HfTi2C4 (Immm)

HfTi2C4 was derived from HfTi2B4 (Immm; itself a constructed crystal) by replacing B by C.

How was it computed?
PBEsol: plane-wave DFT (our DFT code), gave the structure
MACE-MPA-0: machine-learned potential, relaxed for itself
r2SCAN: meta-GGA DFT (our DFT code), relaxed for itself

Computing times, on virtual CPUs of a shared AMD EPYC server
Method | k-points | One run
PBEsol (our DFT code) | 12×12×12 | 58 s on 1 CPU
r2SCAN (our DFT code) | 12×12×12 | 48 s on 1 CPU
SCAN+rVV10 (VASP) | 12×12×12 | not given
MACE-MPA-0 | n/a | under 1 s on 1 CPU
One run is the wall time to compute the 7-atom cell from scratch, at fixed geometry with those k-points, plus any analysis of its bands, orbitals and charges, which differs between methods.

A machine-learned potential finds that this structure, once disturbed, distorts and gains at least 83 meV per atom. The formation energy's elemental references include diamond-cubic C. The density of states is a broadened average over interpolated bands, and can be 20% or more from the value at the Fermi level itself.

Where are the atoms?
The crystal is orthorhombic (Immm). Its primitive cell in JSON:
{"lattice_angstrom": [[-2.7267, 0.0, 0.0], [0.0, 3.2019, 0.0], [1.3634, -1.6009, -7.4314]], "species": ["C", "C", "C", "C", "Ti", "Ti", "Hf"], "fractional": [[0.5911, 0.5911, 0.1821], [0.4089, 0.4089, 0.8179], [0.15, 0.65, 0.2999], [0.85, 0.35, 0.7001], [0.31, 0.81, 0.62], [0.69, 0.19, 0.38], [0.0, 0.0, 0.0]]}

What does the calculation predict?
Property | Method and value
Formation energy (eV/atom) | PBEsol gives −0.204, MACE-MPA-0 gives −0.111, r2SCAN gives −0.187
Volume per atom (Å³) | PBEsol gives 9.27, MACE-MPA-0 gives 9.45, r2SCAN gives 9.48
Bulk modulus (GPa) | PBEsol gives 266, MACE-MPA-0 gives 286, r2SCAN gives 258
Density of states at E_F (states/eV per atom) | PBEsol gives 0.29, r2SCAN gives 0.29

It has no band gap in PBEsol, and the states at the Fermi level are mainly Ti d and Hf d.

What is known of its stability?
At 0 K, PBEsol finds no imaginary vibration at the zone centre, though r2SCAN finds a vibration that is very soft or unstable.